Relaxed structures: P3121 BeF2(01-11) on Fm-3m RbH(100)

3 cells of BeF2(01-11) on 5 of RbH(100), with [10-1-1] along [01-3]; the film is strained by +2.9% and −3.7% in the plane and +0.7% along its normal. The learned potential PET-MAD placed the film on the substrate, for up to three pairs of terminations. DFT then relaxed up to 6 Å on each side of the interface, with the rest of the substrate held and the rest of the film rigid, and the same atoms of each slab alone.

The interface (54 Be, 108 F, 35 H and 35 Rb atoms), relaxed in r2SCAN+rVV10:
232
Lattice="4.2148 8.4297 0 -8.4297 4.2148 0 0 0 51.84" pbc="T T F"
H -2.113 2.103 6.743
Rb -4.216 4.213 6.669
Rb -0.001 4.213 6.669
H -6.328 6.318 6.743
H -2.113 6.318 6.743
H 2.102 6.318 6.743
Rb -4.216 8.428 6.669
Rb -0.001 8.428 6.669
Rb 4.214 8.428 6.669
H -2.113 10.533 6.743
H -0.002 0.002 9.634
Rb -2.098 2.116 9.649
H -4.217 4.217 9.634
H -0.002 4.217 9.634
Rb -6.313 6.33 9.649
Rb -2.098 6.331 9.649
Rb 2.117 6.331 9.649
H -4.217 8.431 9.634
H -0.002 8.431 9.634
Rb -2.098 10.545 9.649
Rb 0 0 12.629
H -2.107 2.107 12.629
Rb -4.215 4.215 12.629
Rb 0 4.215 12.629
H -6.322 6.322 12.629
H -2.107 6.322 12.629
H 2.107 6.322 12.629
Rb -4.215 8.43 12.629
Rb 0 8.43 12.629
H -2.107 10.537 12.629
H 0 0 15.609
Rb -2.107 2.107 15.609
H -4.215 4.215 15.609
H 0 4.215 15.609
Rb -6.322 6.322 15.609
Rb -2.107 6.322 15.609
Rb 2.107 6.322 15.609
H -4.215 8.43 15.609
H 0 8.43 15.609
Rb -2.107 10.537 15.609
Rb 0 0 18.59
H -2.107 2.107 18.59
Rb -4.215 4.215 18.59
Rb 0 4.215 18.59
H -6.322 6.322 18.59
H -2.107 6.322 18.59
H 2.107 6.322 18.59
Rb -4.215 8.43 18.59
Rb 0 8.43 18.59
H -2.107 10.537 18.59
Rb -2.111 6.279 21.519
Rb 2.073 6.317 21.532
Rb -2.146 2.039 21.634
H -4.211 4.214 21.628
H -0.058 4.195 21.562
Rb -6.346 6.273 21.615
H -0.127 8.409 21.589
Rb -2.088 10.549 21.568
H -4.201 12.554 21.62
H -4.128 8.389 21.803
H 1.986 6.226 24.213
H -2.076 2.14 24.398
H -6.5 6.093 24.393
Rb 0.079 4.059 24.513
Rb 3.974 8.332 24.797
Rb -4.612 8.468 24.971
Rb -4.234 4.383 25.212
Rb 0.354 8.465 25.325
H -2.36 10.293 25.91
H -1.291 5.995 25.967
F -4.898 6.688 26.903
F 2.187 7.266 26.928
F -3.779 2.503 26.976
Be -1.546 6.26 27.343
Be -2.776 10.563 27.257
F -7.031 3.71 27.512
F -4.242 10.052 27.48
F 0.045 3.581 27.562
F -1.573 7.817 27.588
F -1.512 1.52 27.692
F -2.862 5.58 27.819
Be -0.256 2.199 28.015
Be 2.801 6.412 27.959
Be -3.042 1.946 28.109
Be -4.279 6.16 28.136
F 1.951 5.112 28.336
F -0.458 5.848 28.417
F -1.917 10.063 28.477
Be 0.519 4.718 28.628
F 0.438 9.096 28.619
F -5.144 4.954 28.695
F -7.585 5.765 28.739
Be -1.094 8.784 28.714
Be -6.605 4.519 28.76
F -2.7 2.933 29.282
F -4.081 7.215 29.265
F 3.044 7.192 29.299
F 0.324 4.01 30.003
F -6.881 3.85 30.11
F -1.31 8.175 30.12
Be -3.272 3.368 30.648
Be -4.626 7.59 30.638
Be 2.385 7.589 30.62
F 0.934 7.028 30.706
F -4.687 2.753 30.781
F -3.236 4.9 30.777
F -6.051 6.977 30.8
F -4.653 9.123 30.782
F 2.402 9.131 30.768
Be 0.993 3.283 31.227
Be -0.459 7.488 31.226
Be -6.075 3.223 31.273
F 0.067 2.123 31.684
F -1.292 6.272 31.731
F -2.362 2.865 31.8
F -3.706 7.095 31.786
F 3.25 7.08 31.809
F -2.724 10.482 31.789
Be -1.408 1.667 31.91
Be -2.787 5.869 31.905
Be -4.224 10.089 31.913
F -5.816 4.28 32.381
F 1.209 4.28 32.381
F -0.196 8.495 32.381
F -1.599 1.012 33.294
F -3.004 5.227 33.294
F -4.409 9.441 33.294
Be -6.359 4.666 33.769
Be 0.666 4.666 33.769
Be -0.739 8.88 33.769
F -7.809 4.115 33.887
F -0.785 4.115 33.887
F -6.29 6.197 33.918
F 0.735 6.197 33.918
F -2.19 8.33 33.887
F -0.67 10.412 33.918
Be -2.171 4.561 34.418
Be -3.576 8.775 34.418
Be 3.448 8.775 34.418
F -3.007 3.369 34.949
F -5.469 4.128 34.919
F 1.555 4.128 34.919
F -4.412 7.584 34.949
F 2.613 7.584 34.949
F 0.15 8.343 34.919
Be -4.498 2.945 35.069
Be -5.903 7.16 35.069
Be 1.122 7.16 35.069
F -0.497 1.37 35.547
F -1.902 5.585 35.547
F -3.307 9.8 35.547
F -6.114 6.531 36.46
F 0.91 6.531 36.46
F -0.495 10.746 36.46
Be -1.04 1.756 36.935
Be -2.445 5.97 36.935
Be -3.85 10.185 36.935
F -0.971 3.287 37.084
F -3.895 5.42 37.053
F -2.376 7.502 37.084
F -5.3 9.635 37.053
F 1.725 9.634 37.053
F -3.78 11.717 37.084
Be -5.282 5.865 37.584
Be 1.743 5.865 37.584
Be 0.338 10.08 37.584
F -0.15 1.218 38.086
F -6.117 4.674 38.115
F 0.907 4.674 38.115
F -1.555 5.433 38.086
F -0.498 8.889 38.115
F -2.96 9.648 38.086
Be -7.609 4.25 38.236
Be -0.584 4.25 38.236
Be -1.989 8.465 38.236
F -3.607 2.675 38.714
F -5.012 6.89 38.714
F 2.013 6.89 38.714
F -0.795 3.621 39.627
F -2.2 7.836 39.627
F -3.605 12.051 39.627
Be -4.163 3.048 40.104
Be -5.568 7.262 40.104
Be 1.457 7.262 40.104
F -7.014 6.688 40.232
F 0.01 6.688 40.232
F -1.395 10.903 40.232
F -4.14 4.577 40.265
F -5.545 8.791 40.265
F 1.48 8.791 40.265
Be 0.02 2.925 40.74
Be -1.385 7.14 40.74
Be -2.789 11.354 40.74
F -0.821 1.734 41.255
F -3.27 2.523 41.255
F -2.226 5.949 41.255
F -4.675 6.738 41.255
F 2.349 6.738 41.255
F -3.631 10.163 41.255
Be -2.316 1.319 41.419
Be -3.721 5.534 41.419
Be -5.126 9.748 41.419
F -6.719 3.933 41.892
F 0.306 3.933 41.892
F -1.099 8.148 41.892
F -3.929 4.908 42.805
F -5.334 9.123 42.805
F 1.69 9.123 42.805
Be -7.29 4.382 43.254
Be -0.265 4.382 43.254
F -7.041 5.926 43.34
F -0.016 5.926 43.34
Be -1.67 8.597 43.254
F -1.421 10.141 43.34
F -1.685 3.902 43.377
F -3.09 8.117 43.377
F 3.934 8.117 43.377
Be -2.987 4.491 44.049
Be -4.392 8.706 44.049
Be 2.632 8.706 44.049
Be -5.237 2.888 44.155
Be -6.642 7.103 44.155
Be 0.383 7.103 44.155
F -6.348 3.841 44.395
F 0.676 3.841 44.395
F -0.729 8.056 44.395
F -3.867 3.201 44.565
F -5.272 7.416 44.565
F 1.753 7.416 44.565
F -1.284 1.31 44.999
F -2.689 5.524 44.999
F -4.094 9.739 44.999

The strained slab of P3121 BeF2(01-11) alone (54 Be and 108 F atoms), relaxed in r2SCAN+rVV10:
162
Lattice="4.2148 8.4297 0 -8.4297 4.2148 0 0 0 32" pbc="T T F"
F -4.072 2.699 7.05
F -5.477 6.914 7.05
F 1.548 6.914 7.051
F -1.728 1.532 7.452
F -3.133 5.747 7.452
F -4.538 9.962 7.452
F -0.124 3.535 7.612
F -1.529 7.75 7.612
F -2.934 11.965 7.612
Be -0.444 2.108 7.85
Be -3.253 10.537 7.849
Be -1.849 6.323 7.85
Be -3.199 2.037 7.973
Be -4.604 6.251 7.973
Be 2.421 6.251 7.973
F 0.583 1.407 8.663
F -5.295 5.003 8.654
F 1.729 5.003 8.654
F -0.822 5.622 8.663
F 0.325 9.219 8.654
F -2.227 9.837 8.663
Be -6.721 4.531 8.756
Be 0.303 4.531 8.756
Be -1.102 8.746 8.756
F -2.676 2.934 9.211
F -4.08 7.148 9.211
F 2.944 7.148 9.211
F -6.916 3.818 10.113
F 0.108 3.819 10.113
F -1.297 8.033 10.113
Be -3.24 3.318 10.583
Be -4.644 7.532 10.582
Be 2.38 7.532 10.583
F -4.686 2.747 10.738
F -6.091 6.962 10.738
F 0.934 6.962 10.738
F -3.208 4.853 10.751
F -4.613 9.068 10.751
F 2.411 9.068 10.752
Be -6.074 3.186 11.261
Be 0.951 3.186 11.261
Be -0.454 7.401 11.261
F -2.335 2.806 11.746
F -3.74 7.021 11.745
F 3.285 7.021 11.745
F 0.106 1.99 11.777
F -1.298 6.205 11.776
F -2.703 10.419 11.776
Be -1.399 1.595 11.901
Be -2.804 5.809 11.901
Be -4.209 10.024 11.901
F -5.835 4.229 12.378
F 1.19 4.229 12.378
F -0.216 8.444 12.378
F -1.618 0.961 13.291
F -3.023 5.176 13.291
F -4.428 9.39 13.291
Be -6.378 4.615 13.766
Be 0.646 4.615 13.766
Be -0.758 8.829 13.766
F -7.829 4.064 13.884
F -0.804 4.064 13.884
F -6.309 6.146 13.915
F 0.716 6.146 13.915
F -2.209 8.279 13.884
F -0.689 10.361 13.915
Be -2.191 4.51 14.415
Be -3.596 8.724 14.415
Be 3.429 8.724 14.415
F -3.026 3.318 14.945
F -5.489 4.077 14.916
F 1.536 4.077 14.916
F -4.431 7.533 14.945
F 2.594 7.533 14.945
F 0.131 8.292 14.916
Be -4.517 2.894 15.066
Be -5.922 7.109 15.066
Be 1.102 7.109 15.066
F -0.516 1.319 15.544
F -1.921 5.534 15.544
F -3.326 9.749 15.544
F -6.133 6.48 16.457
F 0.891 6.48 16.457
F -0.514 10.695 16.457
Be -1.059 1.705 16.932
Be -2.464 5.919 16.932
Be -3.869 10.134 16.932
F -3.914 5.369 17.05
F -5.319 9.584 17.05
F 1.706 9.584 17.05
F -0.99 3.236 17.081
F -2.395 7.451 17.081
F -3.8 11.666 17.081
Be -5.301 5.814 17.581
Be 1.724 5.814 17.581
Be 0.319 10.029 17.581
F -0.169 1.167 18.082
F -6.137 4.623 18.111
F 0.888 4.623 18.111
F -1.574 5.382 18.082
F -0.517 8.838 18.111
F -2.979 9.597 18.082
Be -7.628 4.199 18.232
Be -0.603 4.199 18.232
Be -2.008 8.414 18.232
F -3.626 2.624 18.71
F -5.031 6.839 18.71
F 1.993 6.839 18.71
F -0.814 3.57 19.623
F -2.219 7.785 19.623
F -3.624 12 19.623
Be -4.182 2.997 20.1
Be -5.587 7.211 20.1
Be 1.437 7.211 20.1
F -7.034 6.637 20.229
F -0.009 6.637 20.229
F -1.414 10.852 20.229
F -4.159 4.526 20.262
F -5.564 8.74 20.262
F 1.461 8.74 20.262
Be 0.001 2.874 20.737
Be -1.404 7.089 20.737
Be -2.809 11.303 20.737
F -0.84 1.683 21.252
F -3.29 2.472 21.252
F -2.245 5.897 21.252
F -4.694 6.687 21.252
F 2.33 6.687 21.252
F -3.65 10.112 21.252
Be -2.336 1.268 21.416
Be -3.74 5.483 21.416
Be -5.146 9.698 21.416
F -6.738 3.882 21.889
F 0.286 3.882 21.889
F -1.118 8.097 21.889
F -3.949 4.857 22.802
F -5.354 9.072 22.802
F 1.671 9.072 22.802
Be -7.309 4.331 23.251
Be -0.284 4.331 23.251
F -7.06 5.875 23.337
F -0.036 5.875 23.337
Be -1.689 8.546 23.251
F -1.441 10.09 23.337
F -1.705 3.851 23.374
F -3.11 8.066 23.374
F 3.915 8.066 23.374
Be -3.007 4.44 24.046
Be -4.412 8.655 24.046
Be 2.613 8.655 24.046
Be -5.256 2.837 24.152
Be -6.661 7.052 24.152
Be 0.363 7.052 24.152
F -6.368 3.79 24.391
F 0.657 3.79 24.391
F -0.748 8.005 24.391
F -3.886 3.15 24.562
F -5.291 7.365 24.562
F 1.734 7.365 24.562
F -1.303 1.259 24.996
F -2.708 5.474 24.996
F -4.113 9.688 24.996

The interface (54 Be, 108 F, 35 H and 35 Rb atoms), relaxed in r2SCAN+rVV10:
232
Lattice="4.2148 8.4297 0 -8.4297 4.2148 0 0 0 53.76" pbc="T T F"
Rb -4.216 4.213 6.817
Rb -0.001 4.213 6.817
Rb -4.216 8.428 6.817
Rb -0.001 8.428 6.817
Rb 4.214 8.428 6.817
H -2.113 2.103 6.891
H -6.328 6.318 6.891
H -2.113 6.318 6.891
H 2.102 6.318 6.891
H -2.113 10.533 6.891
H -0.002 0.002 9.782
Rb -2.098 2.116 9.797
H -4.217 4.217 9.782
H -0.002 4.217 9.782
Rb -6.313 6.33 9.797
Rb -2.098 6.331 9.797
Rb 2.117 6.331 9.797
H -4.217 8.431 9.782
H -0.002 8.431 9.782
Rb -2.098 10.545 9.797
Rb 0 0 12.777
H -2.107 2.107 12.777
Rb -4.215 4.215 12.777
Rb 0 4.215 12.777
H -6.322 6.322 12.777
H -2.107 6.322 12.777
H 2.107 6.322 12.777
Rb -4.215 8.43 12.777
Rb 0 8.43 12.777
H -2.107 10.537 12.777
H 0 0 15.757
Rb -2.107 2.107 15.757
H -4.215 4.215 15.757
H 0 4.215 15.757
Rb -6.322 6.322 15.757
Rb -2.107 6.322 15.757
Rb 2.107 6.322 15.757
H -4.215 8.43 15.757
H 0 8.43 15.757
Rb -2.107 10.537 15.757
Rb 0 0 18.738
H -2.107 2.107 18.738
Rb -4.215 4.215 18.738
Rb 0 4.215 18.738
H -6.322 6.322 18.738
H -2.107 6.322 18.738
H 2.107 6.322 18.738
Rb -4.215 8.43 18.738
Rb 0 8.43 18.738
H -2.107 10.537 18.738
Rb 2.222 6.363 21.648
Rb -2.08 10.564 21.638
Rb -1.989 2.187 21.737
H -4.089 8.479 21.682
H -8.29 4.265 21.768
H 0.086 4.318 21.756
Rb -6.21 6.401 21.817
H 0.044 8.54 21.833
H -4.188 4.197 21.903
Rb -2.07 6.38 21.884
H 2.485 6.444 24.365
H -1.777 2.303 24.567
H -6.251 6.294 24.705
Rb 0.33 4.425 24.806
Rb 0.053 0.197 24.856
H -1.855 6.559 24.88
Rb 0.453 8.39 24.859
Rb -3.802 4.305 25.155
Rb -4.377 8.32 25.534
F 0.517 10.109 26.983
F 2.182 5.594 27.1
F -4.392 5.926 27.253
H -3.005 10.756 27.784
Be 1.813 6.13 28.389
Be 0.265 10.394 28.392
Be -5.111 6.238 28.473
F 1.71 7.689 28.546
F -4.01 3.529 28.658
F -6.59 5.592 28.657
F -5.298 7.76 28.69
F 0.326 5.532 28.757
F -1.019 9.734 28.97
Be -2.482 10.277 28.992
F -2.77 1.558 29.421
F -0.456 0.55 29.472
Be 0.692 1.483 29.563
F -1.988 4.827 29.564
Be -0.861 5.786 29.562
Be 2.187 8.68 29.613
F 2.68 5.757 29.651
F -3.341 9.099 29.667
Be -3.539 4.447 29.759
F -4.362 5.733 29.776
Be -4.829 8.751 29.77
F -2.397 11.396 30.179
F 0.496 2.794 30.284
F -0.94 7.075 30.294
F -3.647 3.783 31.146
F 2.014 8.126 31.064
F -5.102 8.087 31.163
Be -2.853 11.708 31.579
Be -0.048 3.278 31.671
F -0.044 4.836 31.716
F -7.084 4.874 31.707
Be -1.497 7.55 31.675
F -1.452 2.686 31.838
F -2.894 6.928 31.816
F -1.44 9.064 31.796
F -4.273 11.146 31.827
Be 2.747 7.417 32.229
Be -2.867 3.141 32.294
Be -4.299 7.395 32.264
F 1.862 6.227 32.723
F -1.891 11.278 32.726
F -3.703 1.952 32.819
F 0.899 2.824 32.792
F -5.132 6.178 32.775
F -0.562 7.004 32.789
Be -6.618 5.795 32.915
Be 0.39 5.811 32.912
Be -0.999 10.033 32.919
F -2.64 4.217 33.386
F -4.045 8.432 33.386
F 2.98 8.432 33.386
F -6.852 5.163 34.298
F 0.172 5.163 34.298
F -1.233 9.378 34.298
Be -3.183 4.603 34.773
Be -4.588 8.817 34.773
Be 2.437 8.817 34.773
F -1.709 1.919 34.922
F -4.633 4.052 34.891
F -3.114 6.134 34.922
F -6.038 8.267 34.891
F 0.986 8.267 34.891
F -4.519 10.349 34.922
Be -6.02 4.497 35.422
Be 1.005 4.497 35.422
Be -0.4 8.712 35.422
F -2.293 4.065 35.923
F -3.698 8.28 35.923
F 3.326 8.28 35.923
F 0.169 3.306 35.953
F -1.236 7.521 35.953
F -2.641 11.736 35.953
Be -1.322 2.882 36.074
Be -2.727 7.097 36.074
Be -4.132 11.312 36.074
F -5.75 5.522 36.552
F 1.274 5.522 36.552
F -0.131 9.737 36.552
F -1.533 2.253 37.465
F -2.938 6.468 37.465
F -4.343 10.683 37.465
Be -6.293 5.907 37.94
Be 0.731 5.907 37.94
Be -0.674 10.122 37.94
F -4.819 3.224 38.088
F -7.744 5.357 38.057
F -0.719 5.357 38.057
F -6.224 7.439 38.088
F 0.801 7.439 38.088
F -2.124 9.571 38.057
Be -0.701 1.587 38.588
Be -2.106 5.802 38.588
Be -3.511 10.017 38.588
F -2.941 4.611 39.119
F -5.404 5.37 39.09
F 1.621 5.37 39.09
F -4.346 8.826 39.119
F 2.678 8.826 39.119
F 0.216 9.585 39.09
Be -4.432 4.187 39.24
Be -5.838 8.402 39.24
Be 1.187 8.402 39.24
F -0.431 2.612 39.718
F -1.836 6.827 39.718
F -3.241 11.041 39.718
F -4.644 3.558 40.631
F -6.049 7.773 40.631
F 0.976 7.773 40.631
Be -0.976 3.006 41.107
Be -2.381 7.221 41.107
Be -3.786 11.436 41.107
F -2.408 2.461 41.272
F -7.963 4.543 41.255
F -0.938 4.543 41.255
F -3.813 6.676 41.272
F 3.212 6.676 41.272
F -2.343 8.758 41.255
Be -3.811 2.909 41.771
Be -5.216 7.123 41.771
Be 1.809 7.123 41.771
F -6.037 5.887 42.236
F 0.988 5.887 42.236
F -0.417 10.102 42.236
F -0.039 2.507 42.275
F -1.444 6.722 42.275
F -2.848 10.937 42.275
Be -7.515 5.508 42.369
Be -0.49 5.508 42.369
Be -1.895 9.722 42.369
F -3.657 3.951 42.876
F -5.062 8.166 42.876
F 1.963 8.166 42.876
F -7.687 4.867 43.789
F -0.663 4.867 43.789
F -2.068 9.082 43.789
F -2.588 1.746 44.272
Be -4.024 4.444 44.311
F -3.993 5.961 44.272
Be -5.428 8.659 44.311
Be 1.596 8.659 44.311
F -5.398 10.176 44.272
F -5.495 3.862 44.599
F 1.53 3.862 44.599
F 0.125 8.077 44.599
Be -6.969 3.9 44.688
Be 0.055 3.9 44.688
Be -1.35 8.115 44.688
F -3.041 3.917 45.328
F -4.446 8.132 45.328
F 2.579 8.132 45.328
F -0.72 2.985 45.514
F -2.125 7.2 45.514
F -3.53 11.415 45.514
Be -2.331 2.569 45.637
Be -3.736 6.783 45.637
Be 3.289 6.783 45.637
F -2.707 1.819 46.788
F -4.112 6.034 46.788
F 2.913 6.034 46.788

The strained slab of P3121 BeF2(01-11) alone (54 Be and 108 F atoms), relaxed in r2SCAN+rVV10:
162
Lattice="4.2148 8.4297 0 -8.4297 4.2148 0 0 0 33.6" pbc="T T F"
F -3.197 1.829 7.07
F -4.601 6.045 7.071
F 2.422 6.045 7.071
Be -3.994 2.187 8.184
Be -5.399 6.402 8.184
Be 1.625 6.403 8.185
F -6.922 5.74 8.319
F 0.102 5.741 8.318
F -1.302 9.956 8.319
F -4.271 3.689 8.504
F -5.676 7.904 8.504
F 1.348 7.904 8.504
Be 0.321 1.813 9.109
Be -1.085 6.029 9.108
Be -2.489 10.243 9.108
F -0.845 0.907 9.21
F -2.251 5.124 9.209
F -3.655 9.338 9.209
Be -3.781 4.705 9.501
Be -5.185 8.92 9.501
Be 1.839 8.92 9.501
F -3.307 1.69 9.571
F -4.712 5.904 9.571
F 2.314 5.904 9.571
F 0.319 3.02 10.01
F -1.087 7.236 10.01
F -2.491 11.45 10.01
F -3.766 4.082 10.939
F -5.171 8.297 10.939
F 1.853 8.297 10.939
Be -0.199 3.435 11.427
Be -1.604 7.65 11.427
Be -3.009 11.865 11.427
F -7.202 4.979 11.53
F -0.176 4.979 11.531
F -1.581 9.194 11.53
F -1.609 2.849 11.572
F -3.014 7.064 11.571
F -4.419 11.279 11.572
Be -3.01 3.337 12.03
Be -4.416 7.552 12.03
Be 2.609 7.552 12.03
F -3.864 2.14 12.543
F 0.74 2.937 12.546
F -5.269 6.355 12.543
F 1.756 6.355 12.543
F -0.665 7.152 12.546
F -2.071 11.367 12.546
Be -6.746 5.94 12.694
Be 0.279 5.94 12.694
Be -1.126 10.155 12.694
F -2.733 4.354 13.176
F -4.138 8.569 13.176
F 2.887 8.569 13.176
F -6.946 5.3 14.089
F 0.079 5.3 14.089
F -1.326 9.515 14.089
Be -3.276 4.739 14.564
Be -4.681 8.954 14.564
Be 2.344 8.954 14.564
F -1.802 2.056 14.713
F -4.726 4.189 14.682
F -3.207 6.271 14.713
F -6.131 8.403 14.682
F 0.893 8.403 14.682
F -4.612 10.486 14.713
Be -6.113 4.634 15.213
Be 0.911 4.634 15.213
Be -0.493 8.849 15.213
F 0.076 3.443 15.743
F -2.386 4.202 15.714
F -1.329 7.658 15.743
F -3.791 8.417 15.714
F 3.233 8.417 15.714
F -2.734 11.873 15.743
Be -1.415 3.019 15.864
Be -2.82 7.234 15.864
Be -4.225 11.449 15.864
F -5.843 5.659 16.342
F 1.181 5.659 16.342
F -0.224 9.873 16.342
F -1.626 2.39 17.255
F -3.031 6.605 17.255
F -4.436 10.82 17.255
Be -6.387 6.044 17.73
Be 0.638 6.044 17.73
Be -0.767 10.259 17.73
F 0.593 1.278 17.848
F -0.812 5.493 17.848
F -2.217 9.708 17.848
F -4.912 3.361 17.879
F -6.317 7.575 17.879
F 0.707 7.576 17.879
Be -0.794 1.724 18.379
Be -2.199 5.939 18.379
Be -3.604 10.154 18.379
F -3.035 4.748 18.91
F -5.497 5.507 18.88
F 1.528 5.507 18.88
F -4.439 8.963 18.91
F 2.585 8.963 18.91
F 0.123 9.722 18.88
Be -4.526 4.324 19.03
Be -5.931 8.539 19.03
Be 1.094 8.539 19.03
F -0.524 2.749 19.509
F -1.929 6.963 19.509
F -3.334 11.178 19.509
F -4.737 3.695 20.421
F -6.142 7.91 20.421
F 0.883 7.91 20.421
Be -1.069 3.143 20.898
Be -2.474 7.358 20.898
Be -3.879 11.572 20.898
F -8.056 4.68 21.046
F -1.031 4.68 21.046
F -2.436 8.895 21.046
F -2.501 2.597 21.062
F -3.906 6.812 21.062
F 3.119 6.812 21.062
Be -3.904 3.045 21.562
Be -5.309 7.26 21.562
Be 1.716 7.26 21.562
F -6.13 6.024 22.026
F 0.895 6.024 22.026
F -0.51 10.239 22.026
F -0.132 2.644 22.066
F -1.537 6.859 22.066
F -2.942 11.074 22.066
Be -7.608 5.644 22.16
Be -0.583 5.644 22.16
Be -1.988 9.859 22.16
F -3.75 4.088 22.667
F -5.155 8.303 22.667
F 1.87 8.303 22.667
F -7.781 5.004 23.579
F -0.756 5.004 23.579
F -2.161 9.219 23.579
F -2.681 1.883 24.063
Be -4.117 4.581 24.102
F -4.086 6.098 24.063
F 2.938 6.098 24.063
Be -5.522 8.796 24.102
Be 1.503 8.796 24.102
F -5.588 3.999 24.39
F 1.437 3.999 24.39
F 0.032 8.214 24.39
Be -7.062 4.037 24.478
Be -0.038 4.037 24.478
Be -1.443 8.252 24.478
F -3.134 4.053 25.118
F -4.539 8.268 25.118
F 2.486 8.268 25.118
F -0.813 3.122 25.305
F -2.218 7.337 25.305
F -3.623 11.552 25.305
Be -2.424 2.705 25.428
Be -3.829 6.92 25.428
Be 3.196 6.92 25.428
F -2.8 1.956 26.579
F -4.205 6.171 26.579
F 2.82 6.171 26.579
